Relaxed crystal structures

Na2SiAs2 (Ibam), relaxed in r2SCAN:
{"group": "Ibam", "cell": {"a": 6.473, "b": 11.795, "c": 6.254}, "sites": [["Na", "8j", 0.155, 0.3599, 0], ["Si", "4a", 0, 0, 0.25], ["As", "8j", 0.1895, 0.1093, 0]]}

Li2GeAs2 (Ibam), relaxed in r2SCAN:
{"group": "Ibam", "cell": {"a": 6.662, "b": 9.754, "c": 6.48}, "sites": [["Li", "8j", 0.111, 0.373, 0], ["Ge", "4a", 0, 0, 0.25], ["As", "8j", 0.2128, 0.1203, 0]]}

Li2GeAs2 (C2/c), relaxed in r2SCAN:
{"group": "C2/c", "cell": {"a": 11.782, "b": 6.484, "c": 11.75, "beta": 111.33}, "sites": [["Li", "8f", 0.1322, 0.2116, 0.0056], ["Li", "8f", 0.2443, 0.2222, 0.6203], ["Ge", "4e", 0, 0.4541, 0.25], ["Ge", "4e", 0, 0.954, 0.25], ["As", "8f", 0.0458, 0.2042, 0.4175], ["As", "8f", 0.1671, 0.2979, 0.7949]]}

Li2SiAs2 (C2/c), relaxed in r2SCAN:
{"group": "C2/c", "cell": {"a": 8.574, "b": 9.817, "c": 6.26, "beta": 130.4}, "sites": [["Li", "8f", 0.1146, 0.3717, 0.0753], ["Si", "4e", 0, -0.0003, 0.25], ["As", "8f", 0.2088, 0.1164, 0.1879]]}

Li2GeAs2 (C2/c), relaxed in r2SCAN:
{"group": "C2/c", "cell": {"a": 8.752, "b": 9.725, "c": 6.489, "beta": 130.63}, "sites": [["Li", "8f", 0.1121, 0.3756, 0.0692], ["Ge", "4e", 0, -0.0007, 0.25], ["As", "8f", 0.2125, 0.1215, 0.1892]]}
